Relaxed structures from a DFT study of S substituting for Ru at the Σ3 (112)[1-10] symmetric tilt grain boundary in CsCl-type RuAl

They can include metastable forms and reference structures, such as a clean host or a free molecule. Learned potentials proposed many of the starting structures, and made any amorphous part.

A periodic cell (Al88Ru87S), relaxed in r2SCAN with the first 24 atoms held:
176
Lattice="8.4373 5.1668 0 -8.4373 5.1668 0 0 0 27.0687" pbc="T T T"
Al 1.055 0.953 0
Ru -3.164 3.517 0
Ru 1.055 3.517 0
Ru 5.273 3.517 0
Al -3.164 6.119 0
Al 1.055 6.119 0
Al 5.273 6.119 0
Ru 1.055 8.684 0
Ru -5.273 5.135 1.256
Ru -1.054 5.135 1.256
Ru 3.164 5.135 1.256
Ru 7.382 5.135 1.256
Al -1.054 2.572 1.362
Al 3.164 2.572 1.362
Al -1.055 7.739 1.362
Al 3.164 7.739 1.362
Al -1.054 2.572 25.707
Al 3.164 2.572 25.707
Al -1.055 7.739 25.707
Al 3.164 7.739 25.707
Ru -5.273 5.135 25.813
Ru -1.054 5.135 25.813
Ru 3.164 5.135 25.813
Ru 7.382 5.135 25.813
Ru 1.051 1.683 2.457
Al -3.166 4.271 2.514
Al 1.052 4.271 2.515
Al 5.271 4.27 2.518
Ru -3.167 6.85 2.455
Ru 5.271 6.847 2.452
Ru 1.052 6.85 2.454
Al 1.051 9.439 2.516
Al -1.061 0.88 3.746
Ru -5.278 3.459 3.732
Ru -1.058 3.458 3.735
Ru 3.159 3.457 3.737
Al -5.279 6.047 3.743
Al -1.058 6.047 3.742
Al 3.161 6.046 3.74
Ru -1.058 8.624 3.739
Al -3.17 2.571 4.903
Al 1.048 2.583 4.923
Ru -7.389 5.173 4.93
Ru -3.168 5.169 4.925
Ru 1.054 5.171 4.926
Ru 5.267 5.162 4.934
Al -3.171 7.746 4.926
Al 1.052 7.747 4.917
Ru -1.062 1.753 6.17
Al -5.278 4.336 6.165
Al -1.051 4.342 6.163
Al 3.162 4.327 6.172
Ru -5.283 6.913 6.165
Ru -1.057 6.919 6.16
Ru 3.159 6.912 6.157
Al -1.065 9.502 6.173
Ru -3.158 3.44 7.33
Al 1.046 0.868 7.369
Ru 5.269 3.432 7.38
Ru 1.043 3.454 7.371
Al -3.173 6.021 7.353
Al 1.045 6.032 7.356
Al 5.261 6.018 7.361
Ru 1.054 8.621 7.357
Al -1.075 2.631 8.619
Al 3.146 2.615 8.611
Ru -5.278 5.196 8.614
Ru -1.076 5.2 8.615
Ru 3.152 5.189 8.597
Ru 7.366 5.201 8.602
Al -1.039 7.792 8.597
Al 3.19 7.791 8.576
Al -3.19 4.282 9.713
Ru 1.008 1.773 9.796
Al 1.047 4.337 9.802
Al 5.256 4.322 9.789
Ru -3.16 6.903 9.803
Ru 1.111 6.939 9.761
Ru 5.264 6.911 9.799
Al 1.029 9.517 9.783
Al -0.901 6.172 10.913
Al -1.06 0.93 11.024
Al -5.336 6.1 10.983
Al 3.175 6.058 11.021
Ru -5.297 3.5 11.069
Ru 3.16 3.476 11.081
Ru -1.078 8.668 11.074
Ru -1.119 3.584 11.165
Al -3.198 2.51 12.177
Al 1.024 2.636 12.165
Al -3.193 7.814 12.188
Al 1.049 7.795 12.175
Ru -7.362 5.234 12.276
Ru 1.068 5.238 12.264
Ru 5.279 5.19 12.28
S -2.599 5.219 12.419
Ru -1.061 1.642 13.544
Al 3.153 4.255 13.536
Ru -1.081 6.801 13.498
Ru -5.35 6.858 13.532
Ru 3.17 6.859 13.533
Al -1.036 9.384 13.536
Al -5.317 4.233 13.566
Al -0.844 4.141 13.68
Ru -3.154 5.192 14.689
Ru -7.391 5.177 14.82
Ru 5.279 5.192 14.799
Al -3.151 2.598 14.908
Al 1.082 2.564 14.914
Ru 1.11 5.191 14.856
Al 1.05 7.739 14.895
Al -3.184 7.754 14.894
Ru -1.034 3.444 16.035
Ru -5.282 3.472 15.997
Ru 3.176 3.482 16.006
Al -5.257 6.045 16.032
Al -1.057 6.029 16.033
Ru -1.058 8.624 15.981
Al -1.052 0.872 16.062
Al 3.193 6.066 16.063
Al -3.163 4.297 17.226
Ru 1.069 1.695 17.284
Al 1.064 4.276 17.302
Al 5.282 4.278 17.283
Ru -3.158 6.859 17.255
Ru 1.051 6.863 17.275
Ru 5.283 6.876 17.286
Al 1.055 9.439 17.289
Al -1.043 2.578 18.477
Al 3.178 2.582 18.458
Ru -5.269 5.16 18.466
Ru -1.056 5.157 18.468
Ru 3.173 5.162 18.473
Ru 7.387 5.156 18.471
Al -1.056 7.747 18.453
Al 3.16 7.753 18.455
Al 1.058 0.833 19.711
Ru -3.164 3.427 19.688
Ru 1.062 3.418 19.713
Ru 5.277 3.42 19.701
Al -3.162 6.008 19.698
Al 1.058 6 19.705
Al 5.279 6.003 19.713
Ru 1.054 8.584 19.708
Ru -1.052 1.726 20.907
Al -5.273 4.312 20.9
Al -1.056 4.31 20.9
Al 3.17 4.313 20.903
Ru -5.271 6.894 20.902
Ru -1.052 6.894 20.9
Ru 3.166 6.896 20.901
Al -1.055 9.479 20.903
Al -3.163 2.566 22.141
Ru -7.382 5.152 22.142
Ru -3.164 5.154 22.135
Ru 1.055 5.152 22.138
Ru 5.274 5.154 22.143
Al -3.163 7.73 22.147
Al 1.056 2.56 22.153
Al 1.056 7.727 22.152
Al -1.056 0.868 23.328
Ru -5.272 3.447 23.332
Ru -1.056 3.446 23.332
Ru 3.165 3.447 23.333
Al -5.274 6.035 23.325
Al -1.056 6.035 23.323
Al 3.162 6.036 23.325
Ru -1.055 8.613 23.333
Ru 1.054 1.674 24.615
Al -3.164 4.264 24.552
Al 1.054 4.263 24.552
Al 5.273 4.264 24.554
Ru -3.165 6.841 24.613
Ru 1.053 6.841 24.615
Ru 5.272 6.843 24.613
Al 1.054 9.429 24.553

A periodic cell (Al88Ru87S), relaxed in r2SCAN with the first 24 atoms held:
176
Lattice="8.4373 5.1668 0 -8.4373 5.1668 0 0 0 27.0687" pbc="T T T"
Al 1.055 0.953 0
Ru -3.164 3.517 0
Ru 1.055 3.517 0
Ru 5.273 3.517 0
Al -3.164 6.119 0
Al 1.055 6.119 0
Al 5.273 6.119 0
Ru 1.055 8.684 0
Ru -5.273 5.135 1.256
Ru -1.054 5.135 1.256
Ru 3.164 5.135 1.256
Ru 7.382 5.135 1.256
Al -1.054 2.572 1.362
Al 3.164 2.572 1.362
Al -1.055 7.739 1.362
Al 3.164 7.739 1.362
Al -1.054 2.572 25.707
Al 3.164 2.572 25.707
Al -1.055 7.739 25.707
Al 3.164 7.739 25.707
Ru -5.273 5.135 25.813
Ru -1.054 5.135 25.813
Ru 3.164 5.135 25.813
Ru 7.382 5.135 25.813
Ru 1.052 1.679 2.452
Al -3.166 4.267 2.511
Al 1.054 4.267 2.511
Al 5.271 4.266 2.513
Ru -3.166 6.846 2.451
Ru 1.053 6.846 2.451
Ru 5.272 6.845 2.453
Al 1.054 9.434 2.513
Al -1.057 0.875 3.741
Ru -1.057 3.45 3.727
Ru -5.274 3.453 3.732
Ru 3.161 3.452 3.732
Al -5.277 6.042 3.74
Al -1.057 6.041 3.736
Al 3.162 6.041 3.739
Ru -1.056 8.62 3.732
Al -3.163 2.569 4.914
Al 1.049 2.569 4.912
Ru -7.384 5.16 4.924
Ru -3.167 5.161 4.918
Ru 1.054 5.16 4.919
Ru 5.272 5.16 4.923
Al -3.168 7.737 4.913
Al 1.055 7.737 4.912
Al -1.055 4.313 6.142
Ru -1.056 6.901 6.15
Ru -1.056 1.73 6.164
Al -5.273 4.324 6.159
Al 3.161 4.326 6.158
Ru -5.278 6.906 6.16
Ru 3.165 6.906 6.157
Al -1.055 9.486 6.164
Al -3.167 6.022 7.345
Al 1.056 6.02 7.346
Al 1.05 0.846 7.357
Ru -3.162 3.436 7.354
Ru 1.054 3.43 7.353
Ru 5.267 3.437 7.352
Al 5.274 6.018 7.357
Ru 1.059 8.6 7.352
Al -1.053 2.59 8.601
Al 3.162 2.605 8.605
Ru -5.268 5.182 8.586
Ru -1.056 5.164 8.553
Ru 3.155 5.182 8.585
Ru 7.38 5.168 8.597
Al -1.051 7.756 8.574
Al 3.169 7.769 8.6
Ru 1.053 1.715 9.784
Al -3.151 4.302 9.765
Al 1.039 4.301 9.76
Al 5.245 4.311 9.775
Ru -3.153 6.905 9.783
Ru 1.052 6.886 9.786
Ru 5.28 6.892 9.786
Al 1.071 9.468 9.77
Al -1.035 6.042 10.92
Al -1.048 0.906 11.015
Ru -5.25 3.503 11.049
Al -5.288 6.078 11.006
Al 3.179 6.081 11.009
Ru -1.052 8.655 11.036
Ru -1.038 3.499 11.079
Ru 3.108 3.511 11.058
Al -3.264 7.829 12.093
Al 1.128 7.774 12.115
Al -3.167 2.595 12.171
Al 1.044 2.556 12.178
Ru -3.157 5.224 12.193
Ru -7.384 5.16 12.271
Ru 1.061 5.179 12.283
Ru 5.288 5.189 12.254
Ru -1.068 1.642 13.534
Al -1.069 4.117 13.533
Al -5.208 4.258 13.533
Al 3.193 4.251 13.535
S -1.713 6.528 13.533
Ru -5.275 6.846 13.534
Ru 3.145 6.849 13.534
Al -1.066 9.441 13.533
Ru -7.386 5.162 14.796
Ru 1.057 5.183 14.781
Ru 5.288 5.19 14.814
Al -3.166 2.596 14.896
Al 1.045 2.559 14.889
Ru -3.158 5.225 14.874
Al -3.264 7.83 14.975
Al 1.127 7.776 14.952
Ru -5.249 3.504 16.017
Ru -1.038 3.501 15.987
Ru 3.109 3.512 16.01
Ru -1.052 8.657 16.031
Al -1.049 0.909 16.053
Al -1.037 6.043 16.147
Al -5.289 6.079 16.061
Al 3.177 6.081 16.058
Ru 1.052 1.717 17.283
Al -3.15 4.303 17.302
Al 1.04 4.303 17.306
Al 5.245 4.312 17.293
Ru -3.154 6.906 17.285
Ru 1.051 6.889 17.281
Ru 5.279 6.893 17.281
Al 1.073 9.47 17.298
Al -1.054 2.592 18.465
Al 3.161 2.606 18.464
Ru -5.267 5.184 18.482
Ru -1.055 5.167 18.515
Ru 3.155 5.184 18.482
Ru 7.38 5.169 18.47
Al -1.053 7.758 18.494
Al 3.168 7.771 18.468
Al 1.05 0.846 19.711
Ru -3.163 3.437 19.714
Ru 1.052 3.431 19.714
Ru 5.265 3.438 19.716
Al -3.166 6.023 19.723
Al 1.057 6.02 19.722
Al 5.274 6.018 19.711
Ru 1.058 8.6 19.715
Ru -1.055 1.73 20.904
Al -5.274 4.325 20.909
Al -1.056 4.315 20.926
Al 3.16 4.326 20.909
Ru -5.277 6.907 20.908
Ru -1.055 6.902 20.919
Ru 3.166 6.907 20.912
Al -1.057 9.487 20.904
Ru -7.386 5.16 22.145
Ru 5.271 5.159 22.145
Al -3.162 2.569 22.154
Al 1.051 2.569 22.156
Ru -3.167 5.161 22.151
Ru 1.054 5.16 22.15
Al -3.167 7.736 22.156
Al 1.056 7.737 22.157
Al -1.058 0.874 23.327
Ru -1.056 3.449 23.341
Ru -5.273 3.453 23.337
Ru 3.162 3.452 23.336
Al -5.278 6.042 23.328
Al -1.057 6.04 23.333
Al 3.162 6.041 23.329
Ru -1.057 8.619 23.336
Ru 1.052 1.678 24.618
Al -3.165 4.267 24.558
Al 1.055 4.266 24.557
Al 5.272 4.267 24.556
Ru -3.166 6.846 24.618
Ru 1.053 6.846 24.618
Ru 5.272 6.845 24.617
Al 1.054 9.433 24.556

A periodic cell (Al88Ru87S), relaxed in r2SCAN with the first 24 atoms held:
176
Lattice="8.4373 5.1668 0 -8.4373 5.1668 0 0 0 27.0687" pbc="T T T"
Al 1.055 0.953 0
Ru -3.164 3.517 0
Ru 1.055 3.517 0
Ru 5.273 3.517 0
Al -3.164 6.119 0
Al 1.055 6.119 0
Al 5.273 6.119 0
Ru 1.055 8.684 0
Ru -5.273 5.135 1.256
Ru -1.054 5.135 1.256
Ru 3.164 5.135 1.256
Ru 7.382 5.135 1.256
Al -1.054 2.572 1.362
Al 3.164 2.572 1.362
Al -1.055 7.739 1.362
Al 3.164 7.739 1.362
Al -1.054 2.572 25.707
Al 3.164 2.572 25.707
Al -1.055 7.739 25.707
Al 3.164 7.739 25.707
Ru -5.273 5.135 25.813
Ru -1.054 5.135 25.813
Ru 3.164 5.135 25.813
Ru 7.382 5.135 25.813
Ru 1.051 1.68 2.454
Al -3.162 4.268 2.509
Al 1.051 4.268 2.508
Al 5.272 4.27 2.517
Ru 1.056 6.85 2.453
Ru 5.274 6.847 2.454
Ru -3.17 6.85 2.452
Al 1.054 9.436 2.516
Ru -5.27 3.457 3.732
Ru -1.054 3.455 3.735
Ru 3.158 3.457 3.732
Al -5.28 6.044 3.741
Al -1.058 6.041 3.721
Al 3.167 6.045 3.74
Ru -1.056 8.627 3.744
Al -1.057 0.883 3.755
Al -3.156 2.572 4.918
Al 1.047 2.571 4.918
Ru -7.385 5.164 4.931
Ru -3.164 5.166 4.912
Ru 1.054 5.165 4.911
Ru 5.275 5.164 4.933
Al -3.178 7.746 4.915
Al 1.067 7.746 4.916
Ru -1.054 6.922 6.12
Ru -1.055 1.743 6.19
Al -5.271 4.332 6.164
Al -1.054 4.342 6.17
Al 3.163 4.331 6.164
Ru -5.283 6.912 6.157
Ru 3.175 6.912 6.157
Al -1.054 9.512 6.193
Al -3.136 6.032 7.318
Al 1.027 6.033 7.317
Al 1.05 0.86 7.364
Ru 5.272 3.442 7.375
Ru -3.152 3.454 7.353
Ru 1.046 3.455 7.352
Al 5.281 6.026 7.364
Ru 1.058 8.61 7.375
Al -1.052 7.747 8.516
Al -1.053 2.641 8.607
Al 3.139 2.651 8.583
Ru -5.226 5.23 8.582
Ru -1.054 5.223 8.63
Ru 3.117 5.229 8.581
Al 3.192 7.819 8.582
Ru 7.383 5.171 8.719
Al 5.124 4.332 9.706
Al 1.205 9.496 9.707
Ru 1.065 1.741 9.79
Al -3.171 4.303 9.794
Al 1.063 4.301 9.794
Ru -3.199 6.888 9.775
Ru 1.094 6.885 9.774
Ru 5.264 6.909 9.79
S -1.059 9.278 10.948
Al -1.055 1.252 11.016
Al -1.052 6.148 11.036
Ru -5.285 3.466 11.077
Ru 3.177 3.466 11.077
Ru -1.055 3.626 11.097
Al -5.309 6.04 11.051
Al 3.202 6.039 11.052
Al -3.168 2.609 12.192
Al 1.058 2.608 12.191
Ru -7.56 5.14 12.16
Ru 5.45 5.141 12.162
Al -3.189 7.739 12.206
Al 1.078 7.738 12.203
Ru -3.149 5.234 12.291
Ru 1.042 5.233 12.291
Ru -1.056 1.654 13.55
Al -5.345 4.24 13.507
Al 3.232 4.24 13.509
Ru -5.331 6.817 13.535
Ru 3.218 6.818 13.534
Al -1.055 4.211 13.583
Ru -1.054 6.79 13.601
Al -1.055 9.364 13.694
Ru -7.386 5.196 14.823
Ru -3.207 5.187 14.795
Ru 1.094 5.19 14.797
Ru 5.274 5.194 14.823
Al -3.154 2.583 14.912
Al 1.046 2.586 14.911
Al -3.179 7.759 14.907
Al 1.07 7.762 14.906
Ru -5.254 3.487 15.989
Ru -1.054 3.48 16.007
Ru 3.147 3.487 15.99
Al -1.055 0.873 16.056
Al -1.056 6.032 16.065
Al -5.292 6.068 16.064
Al 3.182 6.068 16.063
Ru -1.055 8.604 16.051
Ru 1.043 1.708 17.289
Al -3.16 4.283 17.295
Al 1.053 4.284 17.295
Al 5.266 4.289 17.27
Ru -3.171 6.869 17.28
Ru 1.06 6.869 17.278
Ru 5.283 6.874 17.289
Al 1.064 9.456 17.269
Al -1.056 2.591 18.472
Al 3.159 2.59 18.456
Ru -5.274 5.165 18.475
Ru -1.054 5.164 18.481
Ru 3.165 5.165 18.474
Ru 7.383 5.16 18.473
Al -1.056 7.745 18.483
Al 3.166 7.756 18.456
Al 1.054 0.838 19.712
Ru -3.168 3.424 19.713
Ru 1.054 3.424 19.713
Ru 5.269 3.425 19.702
Al -3.165 6.007 19.713
Al 1.056 6.007 19.713
Al 5.273 6.005 19.712
Ru 1.056 8.591 19.701
Ru -1.055 1.728 20.907
Al -5.278 4.316 20.905
Al -1.057 4.313 20.909
Al 3.163 4.316 20.905
Ru -5.275 6.898 20.904
Ru -1.055 6.894 20.913
Ru 3.164 6.898 20.904
Al -1.057 9.478 20.903
Ru -7.386 5.154 22.142
Ru -3.167 5.155 22.144
Ru 1.053 5.155 22.145
Ru 5.271 5.154 22.142
Al -3.166 7.731 22.149
Al 1.055 7.732 22.149
Al -3.164 2.563 22.154
Al 1.054 2.563 22.155
Al -1.058 0.87 23.327
Ru -5.274 3.448 23.334
Ru -1.056 3.447 23.335
Ru 3.163 3.448 23.334
Al -5.277 6.038 23.326
Al -1.058 6.035 23.331
Al 3.162 6.038 23.326
Ru -1.056 8.615 23.334
Ru 1.053 1.674 24.616
Al -3.164 4.264 24.555
Al 1.053 4.264 24.555
Al 5.272 4.264 24.554
Ru -3.166 6.843 24.616
Ru 1.053 6.843 24.615
Ru 5.272 6.842 24.616
Al 1.054 9.43 24.554

A periodic cell (Al88Ru87S), relaxed in r2SCAN with the first 24 atoms held:
176
Lattice="8.4373 5.1668 0 -8.4373 5.1668 0 0 0 27.0687" pbc="T T T"
Al 1.055 0.953 0
Ru -3.164 3.517 0
Ru 1.055 3.517 0
Ru 5.273 3.517 0
Al -3.164 6.119 0
Al 1.055 6.119 0
Al 5.273 6.119 0
Ru 1.055 8.684 0
Ru -5.273 5.135 1.256
Ru -1.054 5.135 1.256
Ru 3.164 5.135 1.256
Ru 7.382 5.135 1.256
Al -1.054 2.572 1.362
Al 3.164 2.572 1.362
Al -1.055 7.739 1.362
Al 3.164 7.739 1.362
Al -1.054 2.572 25.707
Al 3.164 2.572 25.707
Al -1.055 7.739 25.707
Al 3.164 7.739 25.707
Ru -5.273 5.135 25.813
Ru -1.054 5.135 25.813
Ru 3.164 5.135 25.813
Ru 7.382 5.135 25.813
Ru 1.053 1.684 2.454
Al -3.165 4.273 2.515
Al 1.053 4.273 2.515
Al 5.273 4.272 2.516
Ru 5.271 6.849 2.453
Ru -3.165 6.851 2.455
Ru 1.053 6.851 2.453
Al 1.054 9.44 2.515
Al -1.059 0.881 3.74
Ru -5.274 3.461 3.732
Ru -1.056 3.46 3.734
Ru 3.163 3.459 3.733
Al -5.276 6.048 3.74
Al -1.056 6.048 3.74
Al 3.163 6.048 3.741
Ru -1.055 8.625 3.734
Al -3.166 2.578 4.91
Al 1.055 2.582 4.913
Ru -7.385 5.173 4.926
Ru -3.165 5.174 4.926
Ru 1.055 5.173 4.926
Ru 5.273 5.168 4.93
Al 1.055 7.747 4.912
Al -3.164 7.752 4.925
Ru -1.053 1.753 6.157
Al -5.275 4.34 6.163
Al -1.053 4.342 6.165
Al 3.169 4.334 6.162
Ru -5.274 6.919 6.159
Ru -1.054 6.919 6.159
Ru 3.164 6.918 6.159
Al -1.06 9.502 6.163
Ru -3.163 3.458 7.347
Al 1.06 0.866 7.359
Ru 1.054 3.451 7.352
Ru 5.274 3.451 7.376
Al -3.162 6.035 7.361
Al 1.05 6.033 7.359
Al 5.274 6.037 7.356
Ru 1.057 8.618 7.351
Al -1.068 2.624 8.588
Al 3.153 2.62 8.595
Ru -5.261 5.194 8.609
Ru -1.065 5.195 8.612
Ru 3.168 5.2 8.586
Ru 7.38 5.2 8.586
Al -1.041 7.787 8.595
Al 3.181 7.791 8.588
Ru 1.031 1.761 9.774
Al -3.162 4.313 9.77
Al 1.074 4.345 9.761
Al 5.275 4.362 9.793
Ru -3.163 6.94 9.802
Ru 1.081 6.93 9.774
Ru 5.275 6.931 9.791
Al 1.039 9.511 9.759
Al -1.048 0.914 11.007
Al -5.339 6.116 10.953
Al -0.985 6.115 10.954
Al 3.16 6.081 11.005
Ru -5.305 3.513 11.071
Ru -1.018 3.512 11.07
Ru 3.159 3.498 11.062
Ru -1.049 8.664 11.062
Al 1.073 2.596 12.182
Al -3.161 2.651 12.151
Ru -7.347 5.204 12.248
Ru 1.022 5.207 12.249
Al 1.038 7.765 12.182
Al -3.163 8.034 12.158
Ru 5.274 5.31 12.277
S -3.166 5.726 12.688
Ru -1.057 1.684 13.519
Al 3.147 4.253 13.524
Ru -5.193 6.812 13.503
Ru -1.135 6.81 13.503
Ru 3.166 6.852 13.517
Al -1.038 9.42 13.523
Al -5.358 4.191 13.594
Al -0.97 4.19 13.59
Ru -7.398 5.197 14.809
Ru -3.164 5.156 14.826
Ru 1.069 5.196 14.809
Ru 5.272 5.165 14.81
Al -3.164 2.56 14.898
Al 1.06 2.58 14.91
Al 1.05 7.746 14.91
Al -3.164 7.755 14.948
Al -1.06 0.885 16.047
Ru -5.277 3.461 16.018
Ru -1.051 3.461 16.017
Ru 3.165 3.473 15.991
Al -5.282 6.044 16.049
Al -1.046 6.044 16.048
Al 3.169 6.053 16.046
Ru -1.055 8.639 15.989
Ru 1.057 1.698 17.284
Al -3.164 4.262 17.305
Al 1.056 4.279 17.283
Al 5.275 4.269 17.294
Ru -3.165 6.851 17.284
Ru 1.051 6.864 17.284
Ru 5.273 6.858 17.282
Al 1.054 9.445 17.282
Al -1.056 2.581 18.467
Al 3.167 2.583 18.458
Ru -5.278 5.16 18.479
Ru -1.051 5.16 18.478
Ru 3.162 5.159 18.468
Ru 7.385 5.159 18.469
Al 3.163 7.748 18.467
Al -1.059 7.75 18.457
Al 1.051 0.834 19.714
Ru -3.166 3.415 19.714
Ru 1.055 3.418 19.707
Ru 5.272 3.415 19.709
Al -3.165 5.999 19.713
Al 1.057 6 19.713
Al 5.272 5.996 19.711
Ru 1.051 8.585 19.707
Ru -1.057 1.726 20.906
Al -5.278 4.311 20.906
Al -1.055 4.31 20.906
Al 3.163 4.313 20.901
Ru -5.276 6.894 20.905
Ru -1.055 6.894 20.904
Ru 3.163 6.893 20.907
Al -1.058 9.48 20.901
Ru 5.271 5.15 22.143
Ru -7.386 5.151 22.144
Ru -3.167 5.151 22.142
Ru 1.053 5.151 22.143
Al -3.165 2.559 22.155
Al 1.052 2.56 22.152
Al -3.166 7.726 22.152
Al 1.054 7.727 22.152
Al -1.058 0.868 23.327
Ru -5.275 3.446 23.335
Ru -1.056 3.446 23.334
Ru 3.162 3.446 23.333
Al -5.277 6.035 23.326
Al -1.057 6.035 23.326
Al 3.161 6.035 23.328
Ru -1.057 8.613 23.333
Ru 1.053 1.674 24.616
Al -3.165 4.262 24.555
Al 1.054 4.262 24.555
Al 5.272 4.262 24.555
Ru -3.166 6.841 24.616
Ru 1.052 6.841 24.615
Ru 5.272 6.841 24.616
Al 1.053 9.429 24.555

A periodic cell (Al88Ru87S), relaxed in r2SCAN with the first 24 atoms held:
176
Lattice="8.4373 5.1668 0 -8.4373 5.1668 0 0 0 27.0687" pbc="T T T"
Al 1.055 0.953 0
Ru -3.164 3.517 0
Ru 1.055 3.517 0
Ru 5.273 3.517 0
Al -3.164 6.119 0
Al 1.055 6.119 0
Al 5.273 6.119 0
Ru 1.055 8.684 0
Ru -5.273 5.135 1.256
Ru -1.054 5.135 1.256
Ru 3.164 5.135 1.256
Ru 7.382 5.135 1.256
Al -1.054 2.572 1.362
Al 3.164 2.572 1.362
Al -1.055 7.739 1.362
Al 3.164 7.739 1.362
Al -1.054 2.572 25.707
Al 3.164 2.572 25.707
Al -1.055 7.739 25.707
Al 3.164 7.739 25.707
Ru -5.273 5.135 25.813
Ru -1.054 5.135 25.813
Ru 3.164 5.135 25.813
Ru 7.382 5.135 25.813
Ru 5.271 6.84 2.45
Ru 1.052 1.678 2.457
Al -3.165 4.265 2.513
Al 1.054 4.266 2.517
Al 5.273 4.263 2.519
Ru -3.165 6.844 2.455
Ru 1.054 6.845 2.457
Al 1.052 9.434 2.516
Al -1.059 0.872 3.746
Ru 3.162 3.45 3.74
Ru -5.276 3.452 3.733
Ru -1.054 3.451 3.735
Al -5.277 6.041 3.745
Al -1.054 6.04 3.745
Al 3.164 6.04 3.747
Ru -1.053 8.617 3.741
Al -3.165 2.555 4.891
Al 1.052 2.573 4.926
Ru 5.273 5.148 4.937
Ru -7.386 5.163 4.93
Ru -3.165 5.157 4.922
Ru 1.058 5.162 4.931
Al -3.164 7.733 4.924
Al 1.059 7.739 4.927
Ru -1.056 1.735 6.168
Al -5.279 4.326 6.164
Al -1.048 4.328 6.165
Al 3.168 4.317 6.179
Ru -5.276 6.904 6.167
Ru -1.05 6.905 6.166
Ru 3.169 6.9 6.169
Al -1.057 9.485 6.18
Ru -3.163 3.404 7.304
Al -3.161 5.997 7.345
Al 1.054 0.857 7.365
Ru 1.046 3.444 7.375
Ru 5.276 3.404 7.383
Al 1.058 6.025 7.365
Al 5.276 5.983 7.366
Ru 1.067 8.611 7.376
Al -1.076 2.611 8.606
Al 3.144 2.606 8.618
Ru -5.267 5.19 8.617
Ru -1.057 5.189 8.619
Ru 3.159 5.173 8.612
Ru 7.391 5.174 8.614
Al -1.029 7.772 8.617
Al 3.189 7.776 8.606
Al -3.162 4.243 9.621
Ru 0.997 1.755 9.793
Al 1.046 4.316 9.822
Al 5.275 4.278 9.779
Ru -3.162 6.863 9.804
Ru 1.117 6.922 9.794
Ru 5.276 6.869 9.801
Al 1.07 9.482 9.821
Al -1.059 0.884 11.039
Al 3.173 6.049 11.038
Al -5.372 6.111 10.973
Al -0.951 6.113 10.972
Ru -5.16 3.523 11.134
Ru -1.164 3.525 11.134
Ru 3.173 3.463 11.098
Ru -1.06 8.63 11.098
Al -3.162 2.33 12.221
Al 1.004 2.647 12.157
S -3.162 4.803 12.168
Al -3.163 7.663 12.21
Al 1.109 7.815 12.157
Ru 5.275 5.065 12.277
Ru -7.367 5.243 12.291
Ru 1.04 5.244 12.291
Ru -5.367 6.861 13.542
Ru -0.961 6.859 13.542
Ru -1.051 1.658 13.555
Al -5.376 4.218 13.614
Al -0.95 4.215 13.613
Al 3.135 4.24 13.555
Ru 3.162 6.827 13.555
Al -1.027 9.405 13.556
Ru -3.162 5.263 14.579
Ru 5.272 5.232 14.791
Al -3.163 2.646 14.91
Al 1.062 2.604 14.906
Ru -7.405 5.208 14.855
Ru 1.075 5.207 14.855
Al -3.164 7.805 14.885
Al 1.05 7.77 14.905
Ru -5.283 3.487 16.006
Ru -1.043 3.486 16.007
Ru 3.168 3.493 16.009
Al -5.25 6.061 16.035
Al -1.075 6.062 16.036
Ru -1.057 8.659 16.008
Al -1.066 0.907 16.072
Al 3.175 6.075 16.073
Al -3.163 4.338 17.195
Ru -3.164 6.888 17.244
Ru 1.065 1.723 17.281
Al 1.057 4.298 17.304
Al 5.275 4.31 17.273
Ru 1.045 6.889 17.281
Ru 5.274 6.908 17.283
Al 1.056 9.465 17.303
Al -1.047 2.602 18.464
Al 3.172 2.6 18.46
Ru -5.265 5.178 18.463
Ru -1.062 5.177 18.463
Ru 3.168 5.18 18.476
Ru 7.38 5.179 18.476
Al -1.063 7.766 18.46
Al 3.156 7.77 18.463
Al 1.056 0.85 19.707
Ru -3.165 3.449 19.679
Ru 1.056 3.434 19.714
Ru 5.273 3.44 19.697
Al -3.164 6.029 19.694
Al 1.053 6.016 19.706
Al 5.274 6.024 19.711
Ru 1.051 8.601 19.713
Ru -1.055 1.742 20.903
Al -5.273 4.325 20.9
Al -1.059 4.325 20.899
Al 3.166 4.325 20.904
Ru -5.274 6.906 20.902
Ru -1.055 6.906 20.902
Ru 3.164 6.909 20.903
Al -1.059 9.492 20.904
Al -3.165 2.579 22.137
Ru -7.384 5.163 22.14
Ru -3.166 5.167 22.134
Ru 1.052 5.162 22.139
Ru 5.272 5.166 22.141
Al -3.165 7.743 22.144
Al 1.054 2.57 22.153
Al 1.054 7.738 22.153
Al -1.057 0.876 23.326
Ru -5.273 3.455 23.332
Ru -1.057 3.454 23.332
Ru 3.164 3.454 23.334
Al -5.276 6.043 23.324
Al -1.058 6.043 23.324
Al 3.161 6.043 23.326
Ru -1.057 8.62 23.333
Ru 1.053 1.679 24.615
Al -3.164 4.27 24.551
Al 1.054 4.268 24.552
Al 5.272 4.269 24.553
Ru -3.166 6.847 24.613
Ru 1.053 6.846 24.615
Ru 5.272 6.848 24.612
Al 1.053 9.434 24.552
